Relaxed surfaces of LuTaSn2Ru4 (P4/mmm)

Miller indices refer to the conventional cell with roughly a = 4.5 Å, c = 6.4 Å. A slab's termination, or an adsorbate's site, needn't be the most stable one. Unless it was free, the lattice is the bulk crystal's, which may come from another functional.

A (100) slab (3 Lu, 12 Ru, 6 Sn and 3 Ta atoms), relaxed in r2SCAN with the first 8 atoms held:
24
Lattice="4.5209 0 0 0 6.4401 0 0 0 26.5421" pbc="T T F"
Sn 2.26 0 12.141
Ru 0 1.697 12.141
Ta 2.26 3.22 12.141
Ru 0 4.743 12.141
Lu 0 0 14.401
Ru 2.26 1.697 14.401
Sn 0 3.22 14.401
Ru 2.26 4.743 14.401
Sn 2.26 0 7.416
Ru 0 1.663 7.693
Ta 2.26 3.22 7.749
Ru 0 4.777 7.693
Lu 0 0 9.848
Ru 2.26 1.7 9.865
Sn 0 3.22 9.881
Ru 2.26 4.74 9.865
Sn 2.26 0 16.672
Ru 0 1.681 16.679
Ta 2.26 3.22 16.662
Ru 0 4.759 16.679
Ru 2.26 1.772 18.735
Ru 2.26 4.668 18.735
Lu 0 0 19.005
Sn 0 3.22 19.103

A (001) slab (2 Lu, 8 Ru, 4 Sn and 2 Ta atoms), relaxed in r2SCAN with the first 8 atoms held:
16
Lattice="4.5209 0 0 0 4.5209 0 0 0 26.4232" pbc="T T F"
Sn 0 0 10.84
Ta 2.26 2.26 10.84
Ru 2.26 0 12.363
Ru 0 2.26 12.363
Lu 0 0 14.06
Sn 2.26 2.26 14.06
Ru 2.26 0 15.757
Ru 0 2.26 15.757
Lu 0 0 7.551
Sn 2.26 2.26 7.617
Ru 2.26 0 9.296
Ru 0 2.26 9.296
Sn 0 0 17.293
Ta 2.26 2.26 17.359
Ru 2.26 0 18.668
Ru 0 2.26 18.668

A (112) slab (5 Lu, 20 Ru, 10 Sn and 5 Ta atoms), relaxed in r2SCAN:
40
Lattice="6.3935 0 0 0 9.0747 0 0 0 24.437" pbc="T T F"
Sn 3.197 0.058 7.423
Sn 3.197 4.53 7.584
Lu 0 4.581 7.57
Ta 0 0.053 7.845
Ru 1.584 2.185 7.792
Ru 4.809 2.185 7.792
Ru 1.712 6.907 7.847
Ru 4.682 6.907 7.847
Sn 0 6.826 9.928
Ta 3.197 6.853 9.924
Ru 1.597 9.064 9.888
Ru 4.797 9.064 9.888
Sn 0 2.35 9.979
Lu 3.197 2.31 9.958
Ru 1.587 4.635 9.984
Ru 4.806 4.635 9.984
Ru 1.593 6.804 12.145
Ru 4.8 6.804 12.145
Lu 0 0.066 12.218
Sn 3.197 0.066 12.218
Ta 0 4.603 12.218
Sn 3.197 4.603 12.218
Ru 1.593 2.402 12.292
Ru 4.8 2.402 12.292
Ru 1.597 0.143 14.549
Ru 4.797 0.143 14.549
Sn 0 2.381 14.509
Ta 3.197 2.354 14.513
Ru 1.587 4.572 14.453
Ru 4.806 4.572 14.453
Sn 0 6.857 14.458
Lu 3.197 6.897 14.479
Ta 0 0.079 16.592
Ru 1.712 2.3 16.59
Ru 4.682 2.3 16.59
Ru 1.584 7.021 16.645
Ru 4.809 7.021 16.645
Lu 0 4.626 16.867
Sn 3.197 4.677 16.853
Sn 3.197 0.074 17.014

A (113) slab (12 Lu, 48 Ru, 24 Sn and 12 Ta atoms), relaxed in r2SCAN:
96
Lattice="6.3935 0 0 0 23.1038 0 0 0 25.9329" pbc="T T F"
Lu 0 0.103 7.649
Sn 3.197 0.205 7.662
Sn 0 16.061 8.237
Ru 1.647 2.317 8.251
Ru 4.746 2.317 8.251
Sn 3.197 4.534 8.277
Ru 1.566 13.922 8.335
Ru 4.827 13.922 8.335
Ta 0 4.494 8.691
Ta 3.197 15.956 8.707
Ru 1.587 6.559 9.06
Ru 4.807 6.559 9.06
Ru 1.589 18.03 9.056
Ru 4.804 18.03 9.056
Lu 3.197 20.382 9.224
Lu 0 8.938 9.285
Sn 3.197 8.886 9.277
Sn 0 20.35 9.328
Ru 1.581 22.668 9.874
Ru 4.812 22.668 9.874
Ru 1.687 11.119 9.971
Ru 4.707 11.119 9.971
Ta 0 13.306 10.235
Sn 0 1.772 10.3
Ta 3.197 1.815 10.289
Sn 3.197 13.302 10.317
Ru 1.599 3.988 10.673
Ru 4.795 3.988 10.673
Ru 1.583 15.511 10.705
Ru 4.81 15.511 10.705
Sn 0 6.291 11.244
Lu 3.197 6.253 11.203
Lu 0 17.77 11.215
Sn 3.197 17.815 11.229
Ru 1.593 8.534 11.67
Ru 4.801 8.534 11.67
Ru 1.609 20.086 11.665
Ru 4.785 20.086 11.665
Sn 0 10.695 12.046
Ta 3.197 10.659 12.051
Ta 0 22.217 12.051
Sn 3.197 22.241 12.063
Ru 1.595 1.307 12.426
Ru 4.799 1.307 12.426
Ru 1.591 12.866 12.454
Ru 4.802 12.866 12.454
Lu 0 3.598 12.968
Sn 3.197 3.603 12.965
Sn 0 15.129 12.968
Lu 3.197 15.134 12.965
Ru 1.606 5.866 13.479
Ru 4.788 5.866 13.479
Ru 1.602 17.425 13.507
Ru 4.791 17.425 13.507
Sn 3.197 8.037 13.887
Ta 0 8.073 13.882
Sn 0 19.596 13.87
Ta 3.197 19.619 13.882
Ru 1.604 10.199 14.263
Ru 4.79 10.199 14.263
Ru 1.588 21.75 14.268
Ru 4.805 21.75 14.268
Sn 0 0.918 14.703
Lu 3.197 0.962 14.718
Sn 3.197 12.441 14.689
Lu 0 12.479 14.73
Ru 1.613 3.222 15.228
Ru 4.78 3.222 15.228
Ru 1.598 14.744 15.26
Ru 4.796 14.744 15.26
Sn 0 5.43 15.615
Ta 0 16.917 15.644
Sn 3.197 16.96 15.633
Ta 3.197 5.426 15.698
Ru 1.51 7.614 15.962
Ru 4.884 7.614 15.962
Ru 1.615 19.169 16.059
Ru 4.778 19.169 16.059
Lu 3.197 9.795 16.648
Sn 3.197 21.486 16.605
Sn 0 9.847 16.656
Lu 0 21.454 16.709
Ru 1.608 0.702 16.877
Ru 4.786 0.702 16.877
Ru 1.61 12.174 16.873
Ru 4.783 12.174 16.873
Ta 0 2.776 17.226
Ta 3.197 14.238 17.241
Ru 1.631 4.811 17.598
Ru 4.763 4.811 17.598
Sn 3.197 2.672 17.696
Sn 0 14.198 17.656
Ru 1.549 16.416 17.681
Ru 4.844 16.416 17.681
Sn 0 18.528 18.271
Lu 3.197 18.629 18.284

A (001) slab (8 Lu, 32 Ru, 16 Sn and 8 Ta atoms), relaxed in r2SCAN:
64
Lattice="6.3935 0 0 0 12.7869 0 0 0 28.1201" pbc="T T F"
Lu 3.197 3.244 7.68
Sn 0 3.329 7.722
Lu 0 12.739 7.68
Sn 3.197 12.654 7.722
Ru 1.598 1.598 9.252
Ru 4.795 1.598 9.252
Ru 1.579 4.792 9.353
Ru 4.815 4.792 9.353
Ru 1.618 11.192 9.353
Ru 4.776 11.192 9.353
Ru 1.598 7.992 9.478
Ru 4.795 7.992 9.478
Ta 0 3.225 10.834
Sn 3.197 3.217 10.834
Sn 0 6.386 10.837
Ta 3.197 6.44 10.792
Ta 0 9.544 10.792
Sn 3.197 9.598 10.837
Sn 0 12.766 10.834
Ta 3.197 12.758 10.834
Ru 1.598 1.598 12.33
Ru 4.795 1.598 12.33
Ru 1.599 4.8 12.379
Ru 4.794 4.8 12.379
Ru 1.598 7.992 12.404
Ru 4.795 7.992 12.404
Ru 1.598 11.184 12.379
Ru 4.796 11.184 12.379
Lu 0 0.004 14.052
Sn 3.197 0.003 14.057
Sn 0 3.194 14.057
Lu 3.197 3.193 14.052
Lu 0 6.397 14.069
Sn 3.197 6.396 14.064
Sn 0 9.588 14.064
Lu 3.197 9.586 14.069
Ru 1.598 1.598 15.717
Ru 4.795 1.598 15.717
Ru 1.598 4.79 15.742
Ru 4.796 4.79 15.742
Ru 1.599 11.194 15.742
Ru 4.794 11.194 15.742
Ru 1.598 7.992 15.79
Ru 4.795 7.992 15.79
Ta 3.197 0.047 17.328
Ta 0 3.15 17.328
Sn 3.197 3.205 17.284
Sn 0 6.373 17.286
Ta 3.197 6.365 17.286
Ta 0 9.619 17.286
Sn 3.197 9.611 17.286
Sn 0 12.779 17.284
Ru 1.598 1.598 18.642
Ru 4.795 1.598 18.642
Ru 1.618 4.798 18.767
Ru 4.776 4.798 18.767
Ru 1.579 11.186 18.767
Ru 4.815 11.186 18.767
Ru 1.598 7.992 18.868
Ru 4.795 7.992 18.868
Lu 0 6.346 20.44
Sn 3.197 6.261 20.398
Lu 3.197 9.638 20.44
Sn 0 9.723 20.398
